Relaxed structures: Pm-3m ScAl3(111) on R-3c InF3(01-12)

2 cells of ScAl3(111) on 2 of InF3(01-12), with [10-1] along [01-1-1]; the film is strained by +1.7% and −0.4% in the plane and −0.1% along its normal. The learned potential PET-MAD placed the film on the substrate, for up to three pairs of terminations. DFT then relaxed up to 6 Å on each side of the interface, with the rest of the substrate held and the rest of the film rigid, and the same atoms of each slab alone.

The interface (30 Al, 60 F, 20 In and 10 Sc atoms), relaxed in r2SCAN+rVV10:
120
Lattice="0 5.7461 0 -10.1654 0 0 0 0 43.2" pbc="T T F"
F -8.516 5.462 7.002
F -3.433 5.462 7.002
F -6.616 3.515 8.174
F -1.533 3.515 8.174
F -5.899 0.676 8.263
F -0.817 0.676 8.263
In -7.623 5.303 8.726
In -2.54 5.303 8.726
In -5.114 2.406 8.974
In -0.031 2.406 8.974
F -8.46 1.412 9.381
F -3.377 1.412 9.381
F -9.242 4.131 9.453
F -4.16 4.131 9.453
F -6.916 5.039 10.693
F -1.833 5.039 10.693
F -5.972 2.148 10.818
F -0.889 2.148 10.818
F -9.293 0.093 12.052
F -4.21 0.093 12.052
F -8.513 2.967 12.056
F -3.43 2.967 12.056
In -5.083 1.875 12.657
In 0 1.875 12.657
In -7.624 4.748 12.657
In -2.541 4.748 12.657
F -6.756 0.795 13.257
F -1.673 0.795 13.257
F -5.951 3.668 13.257
F -0.868 3.668 13.257
F -9.36 1.563 14.549
F -4.277 1.563 14.549
F -8.43 4.436 14.549
F -3.347 4.436 14.549
F -6.756 2.33 15.842
F -1.673 2.33 15.842
F -5.951 5.204 15.842
F -0.868 5.204 15.842
In -5.083 1.25 16.441
In 0 1.25 16.441
In -7.624 4.123 16.441
In -2.541 4.123 16.441
F -8.492 0.17 17.041
F -3.409 0.17 17.041
F -9.297 3.043 17.041
F -4.215 3.043 17.041
F -5.888 0.938 18.334
F -0.806 0.938 18.334
F -6.819 3.811 18.334
F -1.736 3.811 18.334
F -8.492 1.705 19.626
F -3.409 1.705 19.626
F -9.297 4.579 19.626
F -4.215 4.579 19.626
In -7.65 3.498 20.174
In -2.54 3.5 20.172
In -10.152 0.614 20.269
In -5.058 0.611 20.267
F -6.755 5.277 20.716
F -1.727 5.328 20.665
F -0.878 2.421 20.804
F -6.083 2.317 20.952
F -9.12 0.373 22.07
F -8.358 3.199 22.131
F -3.211 3.243 22.131
F -4.239 0.567 22.21
F -5.539 4.036 22.786
F -1.312 0.837 22.936
F -0.57 4.032 22.872
F -6.718 0.741 23.31
In -6.894 2.713 23.471
In -1.871 2.658 23.557
In -9.833 5.588 24.038
In -4.881 5.556 24.149
F -7.635 4.31 24.626
F -2.928 1.414 24.875
F -2.722 4.059 24.942
F -0.285 2.478 25.039
F -5.389 2.667 25.072
F -7.929 2.006 25.39
Sc -7.793 3.95 26.689
Al -2.618 3.989 26.824
Al -0.155 5.391 26.836
Al -7.706 1.044 26.942
Sc -2.724 1.089 26.869
Al -5.237 2.487 26.885
Al -0.27 2.622 26.869
Al -5.318 5.514 26.901
Sc -9.485 1.108 29.147
Al -6.936 2.527 29.14
Sc -4.374 3.984 29.124
Al -4.377 1.106 29.239
Al -1.863 2.519 29.227
Al -9.449 3.977 29.184
Al -6.962 5.351 29.232
Al -1.847 5.409 29.221
Sc -6.073 1.099 31.543
Al -0.994 1.097 31.538
Al -8.615 2.537 31.542
Al -3.534 2.538 31.546
Al -6.077 3.97 31.538
Sc -0.991 3.972 31.543
Al -8.616 5.411 31.546
Al -3.532 5.41 31.542
Al -7.747 1.096 33.915
Sc -2.684 1.097 33.856
Al -5.231 2.529 33.917
Al -0.146 2.544 33.916
Sc -7.767 3.97 33.856
Al -2.664 3.969 33.915
Al -5.229 5.417 33.916
Al -0.148 5.402 33.917
Sc -9.444 1.1 36.228
Sc -4.361 3.973 36.228
Al -4.402 1.101 36.297
Al -6.889 2.518 36.309
Al -1.808 2.553 36.306
Al -9.485 3.974 36.297
Al -6.891 5.426 36.306
Al -1.806 5.391 36.309

The strained slab of Pm-3m ScAl3(111) alone (30 Al and 10 Sc atoms), relaxed in r2SCAN+rVV10:
40
Lattice="0 5.7461 0 -10.1654 0 0 0 0 23.04" pbc="T T F"
Al -7.799 1.105 6.721
Al -5.319 2.523 6.694
Al -0.236 2.559 6.694
Al -2.717 3.978 6.721
Al -5.319 5.432 6.694
Al -0.236 5.396 6.695
Sc -2.762 1.104 6.859
Sc -7.845 3.977 6.859
Al -4.469 1.104 9.149
Al -6.972 2.523 9.14
Al -1.89 2.557 9.141
Al -9.552 3.977 9.149
Al -6.973 5.43 9.141
Al -1.889 5.396 9.14
Sc -9.526 1.104 9.187
Sc -4.443 3.977 9.187
Sc -6.131 1.103 11.518
Al -1.052 1.102 11.514
Al -8.673 2.542 11.518
Al -3.592 2.542 11.521
Al -6.135 3.975 11.514
Sc -1.049 3.976 11.518
Al -8.675 5.415 11.521
Al -3.59 5.415 11.518
Sc -2.742 1.102 13.832
Sc -7.825 3.975 13.832
Al -7.805 1.101 13.891
Al -5.289 2.533 13.893
Al -0.204 2.549 13.892
Al -2.723 3.974 13.891
Al -5.287 5.422 13.892
Al -0.206 5.406 13.893
Sc -9.502 1.104 16.204
Sc -4.419 3.977 16.204
Al -4.46 1.105 16.273
Al -6.947 2.523 16.285
Al -1.867 2.558 16.282
Al -9.543 3.978 16.273
Al -6.949 5.431 16.282
Al -1.864 5.396 16.285
